Relaxed structures from a DFT study of an O vacancy near the interface of amorphous HfO2 on amorphous Al2O3

They can include metastable forms and reference structures, such as a clean host or a free molecule. Learned potentials proposed many of the starting structures, and made any amorphous part.

A reaction's end (Al52H2Hf40O157, charge +2), relaxed in r2SCAN:
251
Lattice="11 0 0 0 11 0 0 0 23.3476" pbc="T T T"
Al 3.318 7.144 0.014
O 0.757 4.498 0.15
Hf 0.065 6.537 0.231
Hf 1.199 9.472 0.326
Hf 4.697 2.289 0.436
O 2.431 0.147 0.546
O 9.671 3.081 0.516
O 3.767 5.439 0.533
O 7.108 7.241 0.652
Hf 8.172 1.84 0.799
Hf 4.519 9.977 0.965
O 10.065 8.219 1.141
Hf 8.076 8.923 1.063
O 1.749 7.581 1.179
O 4.422 7.821 1.327
O 8.587 10.973 1.476
O 7.498 4.966 1.575
O 0.974 1.912 1.665
Hf 5.378 5.821 1.825
O 6.322 9.802 1.788
O 5.082 3.76 1.949
O 4.423 1.152 2.019
O 10.214 5.648 2.03
Hf 0.067 3.742 2.125
O 0.924 9.803 2.365
Hf 2.351 0.702 2.724
O 7.087 1.774 2.652
O 3.482 9.93 2.689
O 1.674 4.373 2.99
Hf 2.901 7.999 3.058
Hf 10.691 8.254 3.123
O 8.454 9.004 3.153
Hf 8.451 5.262 3.3
O 3.925 6.291 3.321
Hf 7.386 10.872 3.316
O 9.541 3.479 3.533
O 6.616 6.446 3.504
Hf 5.266 2.638 3.648
O 1.213 7.1 3.702
O 3.441 1.851 4.104
O 9.437 6.946 4.202
O 7.08 3.998 4.349
O 1.226 0.858 4.394
O 8.93 0.54 4.484
Hf 2.569 5.16 4.516
O 4.492 4.255 4.581
Hf 7.475 7.934 4.718
O 6.365 9.75 4.723
Hf 8.358 2.506 5.023
O 3.195 8.443 4.994
O 10.8 9.122 4.955
O 6.403 1.615 5.184
Hf 10.738 0.09 5.412
O 1.839 3.54 5.536
Hf 5.765 5.548 5.575
O 7.777 6.062 5.775
O 5.728 7.559 5.83
Hf 2.58 1.643 6.017
Hf 4.634 9.294 5.966
O 4.126 0.257 6.056
O 10.268 2.057 6.147
O 1.407 6.09 6.061
Hf 10.535 7.223 6.108
O 10.103 5.152 6.21
O 8.585 8.63 6.205
O 3.892 5.642 6.692
O 1.385 0.057 6.791
O 4.24 2.802 6.842
O 8.165 3.228 6.884
Hf 0.69 4.19 7.037
Hf 5.6 1.28 7.16
O 0.922 8.224 7.336
O 9.876 10.644 7.374
O 7.688 0.863 7.477
O 6.334 5.017 7.506
Hf 8.434 5.152 7.502
Hf 7.89 9.874 7.532
Hf 2.599 6.974 7.635
O 5.852 10.137 7.648
O 3.706 8.712 7.815
O 1.618 2.479 7.855
O 9.546 6.998 7.893
Hf 9.413 1.795 8.01
Hf 4.695 4.175 8.297
Hf 0.623 9.983 8.297
O 10.123 3.78 8.445
O 1.495 5.423 8.455
O 3.874 0.844 8.639
O 5.856 2.547 8.809
O 4.127 5.958 9.333
O 8.37 9.323 9.345
Hf 4.329 9.983 9.346
O 10.941 0.854 9.362
Hf 2.256 1.676 9.592
O 3.223 3.558 9.7
O 8.502 5.521 9.662
O 2.129 10.412 9.68
O 8.7 2.23 9.917
Hf 9.387 7.521 9.858
O 0.004 8.761 9.891
O 2.289 7.38 10.039
O 5.772 8.475 9.963
O 5.884 0.062 10.304
Hf 2.262 5.254 10.309
Hf 9.533 3.941 10.412
O 0.66 4.073 10.675
Hf 5.578 2.057 10.797
O 5.849 4.045 10.943
Hf 4.499 7.234 10.88
Hf 7.172 9.684 11.033
O 3.713 9.108 11.219
Hf 10.2 0.801 11.284
O 3.708 1.579 11.264
O 10.512 6.492 11.326
Hf 1.627 9.092 11.273
O 8.204 7.905 11.441
O 1.245 1.57 11.566
O 8.291 0.234 11.739
H 0.339 6.975 11.694
O 10.038 2.682 12.05
O 3.173 5.934 12.056
O 6.049 6.59 12.146
O 0 10.117 12.082
Al 6.579 4.916 12.196
Al 0.7 3.299 12.275
O 8.475 4.799 12.444
H 1.197 7.595 12.532
Al 2.686 1.336 12.734
O 6.48 1.946 12.666
Al 9.895 5.917 12.9
Al 7.335 7.55 13.012
O 6.718 9.251 12.979
O 2.124 10.444 13.136
Al 8.081 1.147 13.342
O 2.114 3.088 13.338
O 0.235 4.826 13.255
O 4.126 0.747 13.71
O 9.83 0.657 13.687
Al 2.936 6.454 13.72
O 6.467 4.449 13.913
O 8.835 6.944 13.853
Al 0.342 10.612 13.877
O 3.472 8.155 13.989
Al 5.605 1.522 14.184
Al 8.157 4.207 14.239
Al 3.524 10.043 14.256
O 8.568 2.574 14.376
O 4.408 5.841 14.549
O 6.953 0.412 14.583
Al 6.755 9.649 14.74
O 0.909 1.18 14.815
Al 1.412 4.088 14.751
O 6.599 7.495 14.778
Al 10.232 1.999 14.951
O 1.938 5.814 15.054
Al 4.819 7.583 15.08
Al 5.295 4.517 15.235
O 10.874 9.561 15.205
O 5.058 9.529 15.295
O 10.778 3.688 15.446
O 5.216 2.713 15.476
O 8.22 9.182 15.632
Al 8.274 7.298 15.702
O 8.419 5.102 15.753
O 3.007 10.777 15.797
Al 2.186 1.331 16.043
O 2.389 3.186 15.985
O 9.996 6.998 16.24
O 9.721 1.144 16.389
Al 9.29 10.376 16.421
Al 10.252 5.146 16.474
Al 0.053 8.395 16.517
O 4.23 7.292 16.713
Al 2.313 6.243 16.835
O 5.825 4.885 16.913
Al 4.302 10.269 17.01
Al 5.548 2.317 17.249
O 1.617 7.88 17.176
O 0.766 5.434 17.34
O 7.273 2.872 17.389
Al 7.615 4.778 17.384
O 7.402 7.011 17.395
O 5.344 0.632 17.49
O 8.006 0 17.623
Al 8.55 1.67 17.584
O 10.333 9.627 17.646
O 2.513 1.53 17.745
Al 2.534 3.365 17.792
Al 5.644 7.535 17.769
O 3.203 5.131 17.923
O 5.526 9.251 17.916
O 9.561 4.433 17.97
O 2.954 10.045 18.217
O 4.426 3.122 18.446
Al 4.904 4.939 18.505
Al 6.759 10.305 18.625
Al 2.12 8.629 18.699
O 1.156 3.505 18.951
Al 0.174 5.018 19.038
O 7.599 5.133 19.146
O 9.165 2.061 19.158
O 5.347 6.562 19.172
Al 10.692 10.344 19.235
Al 2.686 0.485 19.26
Al 8.006 6.994 19.268
O 7.564 8.865 19.434
O 0.851 0.61 19.533
O 9.717 6.929 19.521
Al 8.807 3.845 19.613
O 0.7 8.982 19.697
O 3.076 7.892 19.946
O 1.117 6.246 19.957
O 6.698 0.419 20.102
Al 0.983 2.27 20.199
O 2.738 1.966 20.304
O 5.334 4.431 20.298
Al 3.962 3.187 20.412
O 9.445 10.755 20.388
Al 8.267 1.264 20.529
Al 0.011 7.554 20.464
O 3.789 10.629 20.54
O 10.266 4.241 20.553
Al 2.693 6.292 20.78
O 7.829 3.025 20.87
Al 5.748 6.101 20.985
O 7.278 7.015 21.019
O 2.966 4.513 21.127
Al 3.989 8.873 21.144
Al 7.248 8.761 21.169
Al 5.285 0.303 21.269
O 5.064 2.238 21.442
Al 6.381 3.491 21.649
O 5.662 9.379 21.572
O 4.335 6.957 21.725
O 0.468 2.399 21.909
Al 9.558 10.623 22.133
O 0.095 8.091 22.178
O 8.496 1.01 22.313
Al 10.381 3.864 22.345
O 6.405 5.104 22.412
O 1.945 6.337 22.43
O 8.394 9.306 22.424
O 9.455 5.543 22.727
O 3.114 8.955 22.781
Al 2.511 4.551 22.904
O 0.094 10.948 22.894
O 5.181 0.396 23.051
O 2.823 2.786 23.239
Al 1.346 1.532 23.272
O 6.628 2.731 23.309
Al 7.787 5.739 23.315

A reaction's end (Al52H2Hf40O157, charge +2), relaxed in r2SCAN:
251
Lattice="11 0 0 0 11 0 0 0 23.3476" pbc="T T T"
Al 3.304 7.151 0.061
O 0.738 4.506 0.175
Hf 0.031 6.54 0.293
Hf 1.179 9.489 0.32
Hf 4.686 2.247 0.431
O 2.411 0.156 0.543
O 9.655 3.076 0.527
O 3.743 5.447 0.572
O 7.049 7.24 0.645
Hf 8.161 1.826 0.797
Hf 4.472 9.976 1.021
Hf 8.007 8.932 1.06
O 9.964 8.182 1.172
O 1.686 7.613 1.256
O 4.388 7.818 1.382
O 8.566 10.964 1.472
O 7.464 4.977 1.601
O 0.96 1.924 1.677
Hf 5.36 5.816 1.846
O 6.285 9.816 1.804
O 5.052 3.726 1.945
O 4.406 1.089 2.018
O 10.162 5.603 2.04
Hf 0.041 3.742 2.149
O 0.793 9.925 2.321
O 7.048 1.762 2.61
Hf 2.305 0.705 2.734
O 3.361 9.889 2.716
O 1.641 4.427 3.002
Hf 2.815 7.963 3.141
Hf 10.557 8.482 3.129
O 8.411 9.055 3.17
Hf 8.44 5.277 3.331
O 3.861 6.267 3.354
Hf 7.344 10.888 3.354
O 9.529 3.47 3.549
O 6.564 6.438 3.508
Hf 5.277 2.588 3.615
O 1.016 7.294 3.836
O 3.421 1.858 4.081
O 9.393 7.008 4.173
O 7.074 3.962 4.347
O 1.222 0.819 4.427
O 8.939 0.562 4.479
Hf 2.654 5.006 4.549
O 4.534 4.196 4.575
O 6.244 9.708 4.625
Hf 7.445 7.943 4.731
Hf 8.377 2.508 5.033
O 10.68 9.194 5.039
O 6.441 1.539 5.134
O 3.168 8.392 5.067
Hf 10.715 0.142 5.49
O 1.824 3.444 5.52
Hf 5.777 5.519 5.568
O 7.783 6.04 5.693
Hf 10.778 7.155 5.909
O 5.714 7.521 5.853
O 4.159 0.23 5.978
Hf 2.61 1.585 6.025
O 1.511 6.011 6.029
Hf 4.645 9.262 5.974
O 10.166 5.11 6.077
O 10.29 2.081 6.205
O 8.383 8.746 6.239
O 3.92 5.563 6.685
O 1.407 0.036 6.815
O 4.267 2.776 6.829
O 8.179 3.222 6.887
Hf 0.69 4.144 7.017
Hf 5.615 1.249 7.114
O 1.03 8.197 7.285
Hf 8.485 5.164 7.401
O 7.699 0.894 7.509
O 6.356 4.977 7.468
O 9.897 10.666 7.479
Hf 7.895 9.912 7.649
O 5.855 10.139 7.629
Hf 2.668 6.932 7.653
O 9.677 6.999 7.717
O 1.641 2.454 7.825
O 3.761 8.679 7.887
Hf 9.409 1.844 8.086
Hf 4.727 4.146 8.302
Hf 0.666 9.926 8.298
O 10.14 3.827 8.436
O 1.522 5.377 8.431
O 3.842 0.785 8.511
O 5.881 2.498 8.784
O 4.112 5.936 9.277
O 0.011 0.914 9.435
O 8.414 5.532 9.442
O 8.41 9.225 9.419
Hf 4.353 10.004 9.372
Hf 2.27 1.645 9.522
O 3.226 3.505 9.714
Hf 9.446 7.393 9.679
O 2.128 10.38 9.715
O 0.018 8.711 9.856
O 8.743 2.291 9.992
O 2.272 7.337 9.992
O 5.812 8.478 10.024
O 6.045 0.006 10.23
Hf 2.24 5.222 10.313
Hf 9.607 4.116 10.448
Hf 5.738 2.009 10.749
O 0.739 3.949 10.664
Hf 4.463 7.217 10.822
O 5.711 4.01 10.918
O 10.431 6.186 10.982
O 3.884 1.298 11.083
Hf 7.238 9.6 11.067
O 3.662 9.075 11.2
Hf 10.16 0.838 11.311
Hf 1.552 8.909 11.262
O 8.349 7.735 11.536
O 1.465 1.52 11.689
O 8.281 0.242 11.764
O 3.214 5.976 12.004
O 10.159 2.726 12.068
Al 6.508 4.88 12.149
O 8.316 4.873 12.096
O 5.948 6.572 12.12
O 0.015 10.136 12.062
Al 0.864 3.114 12.207
Al 2.917 0.778 12.45
Al 9.382 6.421 12.408
O 6.494 1.999 12.678
H 1.32 7.518 12.736
O 6.661 9.236 13.003
Al 7.051 7.513 13.142
O 2.146 10.293 13.147
O 1.9 3.815 13.333
Al 8.1 1.261 13.371
O 10.24 5.221 13.495
O 4.198 0.602 13.656
O 9.842 0.717 13.663
Al 2.833 6.45 13.676
O 6.646 4.613 13.908
O 8.542 6.951 13.885
Al 0.343 10.658 13.859
Al 8.477 4.504 14.084
H 10.811 5.705 14.103
O 3.456 8.124 14.062
Al 5.608 1.515 14.165
O 8.661 2.764 14.265
Al 3.515 9.947 14.343
O 6.984 0.448 14.577
O 4.324 5.793 14.568
O 0.942 1.272 14.755
Al 6.715 9.685 14.778
Al 10.252 2.102 14.914
O 6.452 7.511 14.889
Al 1.533 4.125 14.986
O 1.85 5.899 15.111
Al 5.406 4.56 15.158
Al 4.713 7.515 15.162
O 10.848 9.636 15.205
O 5.241 2.767 15.372
O 5.029 9.554 15.37
O 10.864 3.759 15.486
O 8.189 9.195 15.628
Al 8.224 7.304 15.736
O 8.455 5.154 15.809
O 2.945 10.765 15.804
O 2.514 3.154 16.042
Al 2.168 1.323 16.058
O 9.987 7.062 16.217
O 9.679 1.194 16.318
Al 9.287 10.406 16.374
Al 10.236 5.204 16.521
Al 0.044 8.449 16.515
O 4.169 7.304 16.806
O 5.821 4.875 16.895
Al 2.3 6.301 16.904
Al 4.288 10.307 17.029
Al 5.524 2.385 17.169
O 1.591 7.936 17.204
O 5.266 0.718 17.334
O 7.263 2.869 17.353
Al 7.61 4.723 17.356
O 0.748 5.497 17.393
O 7.367 7.078 17.426
O 7.997 0.005 17.604
Al 8.535 1.676 17.561
O 10.327 9.689 17.636
O 2.432 1.514 17.774
Al 5.624 7.589 17.817
Al 2.564 3.343 17.861
O 9.584 4.414 17.997
O 3.181 5.141 17.961
O 5.522 9.313 17.98
O 2.951 10.061 18.247
O 4.418 3.131 18.434
Al 4.897 4.956 18.498
Al 2.095 8.658 18.735
Al 6.843 10.257 18.673
O 1.149 3.526 18.972
O 9.137 2.053 19.144
Al 0.155 5.034 19.075
O 7.585 5.116 19.108
O 5.334 6.573 19.193
Al 10.668 10.363 19.246
Al 2.656 0.492 19.294
Al 8 6.962 19.264
O 9.714 6.887 19.537
O 7.617 8.842 19.463
O 0.829 0.616 19.595
Al 8.8 3.839 19.611
O 0.655 8.985 19.714
O 1.097 6.245 20.02
O 3.043 7.902 19.978
O 6.679 0.419 20.086
Al 0.966 2.294 20.221
O 2.729 1.995 20.3
O 5.322 4.432 20.303
Al 3.954 3.207 20.443
O 9.41 10.758 20.389
Al 8.244 1.269 20.525
Al 10.985 7.553 20.499
O 10.247 4.223 20.576
O 3.743 10.636 20.583
Al 2.673 6.303 20.829
O 7.808 3.025 20.862
Al 5.722 6.097 21.005
O 7.267 6.984 21.018
O 2.959 4.527 21.173
Al 7.242 8.724 21.183
Al 3.968 8.875 21.169
Al 5.27 0.284 21.267
O 5.049 2.23 21.456
O 5.655 9.366 21.52
Al 6.369 3.486 21.661
O 4.316 6.961 21.753
O 0.466 2.415 21.933
Al 9.531 10.622 22.136
O 0.074 8.102 22.217
O 8.469 1.008 22.307
Al 10.367 3.873 22.369
O 6.383 5.094 22.428
O 8.368 9.302 22.432
O 1.929 6.358 22.487
O 9.433 5.551 22.748
O 3.104 8.95 22.818
Al 2.495 4.558 22.946
O 0.072 10.953 22.883
O 5.157 0.352 23.05
Al 1.334 1.545 23.284
O 6.611 2.718 23.312
O 2.817 2.789 23.262
Al 7.761 5.734 23.338

A reaction's end (Al52H2Hf40O157, charge +2), relaxed in r2SCAN:
251
Lattice="11 0 0 0 11 0 0 0 23.3476" pbc="T T T"
Al 3.306 7.146 0.028
O 0.741 4.488 0.142
Hf 0.05 6.528 0.253
Hf 1.199 9.461 0.306
Hf 4.683 2.26 0.451
O 9.654 3.078 0.498
O 3.759 5.435 0.534
O 2.438 0.128 0.572
O 7.085 7.239 0.643
Hf 8.163 1.824 0.78
Hf 8.047 8.926 1.038
Hf 4.478 9.978 1.03
O 10.032 8.205 1.131
O 1.771 7.592 1.18
O 4.398 7.827 1.355
O 8.577 10.97 1.469
O 7.472 4.965 1.571
O 0.94 1.885 1.654
Hf 5.369 5.803 1.814
O 6.303 9.806 1.776
O 5.06 3.736 1.95
O 4.403 1.106 2.039
O 10.176 5.596 2.008
Hf 0.016 3.708 2.108
O 0.884 9.859 2.323
O 7.054 1.77 2.617
Hf 2.318 0.699 2.742
O 3.458 9.895 2.826
O 1.67 4.345 2.9
Hf 2.858 7.958 3.097
Hf 10.625 8.386 3.118
O 8.42 9.024 3.134
Hf 8.44 5.261 3.299
O 3.887 6.265 3.311
Hf 7.37 10.886 3.304
O 9.519 3.468 3.534
O 6.583 6.441 3.489
O 1.121 7.2 3.625
Hf 5.26 2.611 3.653
O 3.405 1.886 4.099
O 9.401 6.972 4.147
O 7.064 3.995 4.347
O 1.205 0.874 4.399
Hf 2.568 5.029 4.445
O 8.902 0.554 4.469
O 4.496 4.232 4.573
Hf 7.436 7.936 4.687
O 6.309 9.745 4.664
O 10.731 9.186 4.948
Hf 8.344 2.511 5.046
O 6.398 1.603 5.187
O 3.131 8.207 5.223
Hf 10.706 0.142 5.431
O 1.774 3.52 5.535
Hf 5.771 5.541 5.559
O 7.786 6.067 5.736
O 5.71 7.563 5.808
O 1.351 6.062 5.854
Hf 4.647 9.339 5.947
O 4.109 0.271 6.022
Hf 2.565 1.664 6.047
Hf 10.398 7.237 6.076
O 10.203 2.059 6.154
O 10.092 5.159 6.216
O 8.548 8.625 6.185
O 3.907 5.611 6.677
O 1.369 0.086 6.795
O 4.225 2.83 6.859
O 8.12 3.226 6.907
Hf 0.718 4.288 7.073
Hf 2.598 7.128 7.129
Hf 5.578 1.317 7.194
O 0.829 8.252 7.23
O 9.848 10.651 7.357
O 6.32 5.066 7.489
Hf 8.408 5.147 7.52
O 7.657 0.865 7.561
Hf 7.895 9.87 7.554
O 5.84 10.102 7.576
O 1.595 2.528 7.849
O 3.659 8.753 7.804
O 9.506 6.992 7.889
Hf 9.385 1.83 8.051
Hf 4.671 4.266 8.327
Hf 0.586 9.991 8.286
O 10.134 3.84 8.432
O 1.589 5.662 8.355
O 3.875 0.854 8.603
O 5.838 2.61 8.803
O 10.898 0.839 9.338
O 8.393 9.306 9.34
Hf 4.358 9.993 9.335
O 4.126 6.042 9.493
Hf 2.295 1.775 9.588
O 8.401 5.475 9.606
O 3.216 3.63 9.658
O 2.123 10.434 9.651
Hf 9.463 7.432 9.884
O 0.049 8.746 9.861
O 8.746 2.297 9.958
O 5.76 8.465 10.016
O 5.968 0.073 10.197
Hf 2.223 5.376 10.289
Hf 9.615 4.062 10.428
O 0.78 3.953 10.583
O 2.232 7.417 10.629
Hf 5.682 2.06 10.793
O 5.888 4.027 10.974
Hf 4.455 7.292 11.04
Hf 7.204 9.663 10.998
O 10.454 6.171 11.113
O 3.791 1.622 11.227
Hf 1.66 9.238 11.234
O 3.766 9.272 11.205
Hf 10.195 0.85 11.257
O 8.275 7.897 11.431
O 1.315 1.533 11.515
O 8.312 0.234 11.733
O 10.12 2.696 12.067
O 3.22 5.713 12.12
O -0.001 10.158 12.062
Al 0.792 3.278 12.233
Al 6.613 4.906 12.216
O 6.085 6.585 12.194
O 8.504 4.777 12.455
Al 2.766 1.315 12.682
O 6.516 1.898 12.69
Al 10.003 5.916 12.793
H 0.867 7.492 12.859
Al 7.421 7.531 12.988
O 6.781 9.229 12.962
O 2.166 10.462 13.103
O 0.342 4.813 13.219
Al 8.099 1.097 13.363
O 2.13 2.98 13.37
H 0.668 7.952 13.446
O 4.183 0.705 13.674
Al 3.062 6.283 13.748
O 9.818 0.582 13.753
O 8.926 6.916 13.818
O 6.518 4.391 13.928
O 3.546 8.049 13.858
Al 0.371 10.588 13.859
Al 5.639 1.486 14.196
Al 8.227 4.192 14.218
Al 3.557 10.019 14.215
O 8.583 2.544 14.375
O 6.973 0.366 14.625
O 4.513 5.787 14.596
Al 1.414 4.039 14.736
Al 6.787 9.593 14.718
O 6.672 7.504 14.777
O 0.869 1.097 14.903
O 0.253 9.225 14.917
Al 10.222 1.95 14.97
Al 4.87 7.551 15.049
O 2.005 5.744 15.064
O 5.069 9.474 15.247
Al 5.376 4.451 15.264
O 10.766 3.669 15.421
O 5.24 2.655 15.514
O 8.283 9.18 15.635
Al 8.33 7.256 15.684
O 8.43 5.1 15.752
O 3.06 10.769 15.769
Al 2.194 1.295 16.049
O 2.376 3.143 15.992
O 10.027 6.978 16.251
O 9.647 1.138 16.42
Al 0.117 8.378 16.412
Al 10.263 5.126 16.469
Al 9.11 10.418 16.56
O 4.241 7.272 16.678
Al 2.33 6.204 16.834
O 5.839 4.875 16.939
Al 4.294 10.23 17.002
O 1.631 7.829 17.18
Al 5.547 2.275 17.291
O 0.782 5.383 17.334
O 7.253 2.879 17.443
Al 7.626 4.814 17.403
O 7.418 6.98 17.392
O 10.401 9.683 17.501
O 5.346 0.582 17.564
Al 8.545 1.722 17.637
O 7.959 0.046 17.742
O 2.542 1.499 17.748
Al 5.646 7.496 17.747
Al 2.536 3.337 17.79
O 3.21 5.102 17.936
O 5.522 9.212 17.878
O 9.553 4.431 17.975
O 2.946 10.014 18.204
O 4.426 3.095 18.465
Al 4.907 4.913 18.52
Al 2.113 8.593 18.69
Al 6.657 10.326 18.66
O 1.156 3.467 18.954
Al 0.19 4.983 19.034
O 9.191 2.078 19.196
O 7.596 5.141 19.172
O 5.341 6.549 19.169
Al 10.695 10.33 19.174
Al 2.692 0.457 19.256
Al 7.983 7.002 19.281
O 7.513 8.871 19.426
O 0.854 0.585 19.513
O 9.683 6.97 19.542
Al 8.797 3.861 19.64
O 0.67 8.959 19.645
O 1.1 6.233 19.955
O 3.054 7.881 19.963
O 6.675 0.424 20.144
Al 0.979 2.233 20.2
O 2.731 1.934 20.315
O 5.317 4.419 20.311
O 9.447 10.733 20.343
Al 3.941 3.171 20.428
Al 8.261 1.257 20.532
Al -0.001 7.549 20.465
O 3.789 10.607 20.531
O 10.264 4.257 20.556
Al 2.674 6.279 20.792
O 7.811 3.019 20.877
Al 5.737 6.094 20.991
O 7.259 7.018 21.03
O 2.945 4.499 21.137
Al 7.235 8.763 21.164
Al 3.985 8.855 21.154
Al 5.263 0.287 21.299
O 5.038 2.227 21.469
O 5.653 9.372 21.572
Al 6.361 3.48 21.657
O 4.324 6.948 21.732
O 0.462 2.391 21.903
Al 9.58 10.602 22.09
O 0.107 8.096 22.18
O 8.525 0.993 22.299
Al 10.383 3.864 22.337
O 6.396 5.094 22.416
O 1.932 6.33 22.442
O 8.396 9.306 22.406
O 9.448 5.553 22.724
O 3.115 8.956 22.786
Al 2.498 4.541 22.917
O 0.117 10.944 22.851
O 5.149 0.365 23.075
Al 1.338 1.514 23.269
O 6.61 2.707 23.307
O 2.811 2.772 23.254
Al 7.778 5.739 23.312
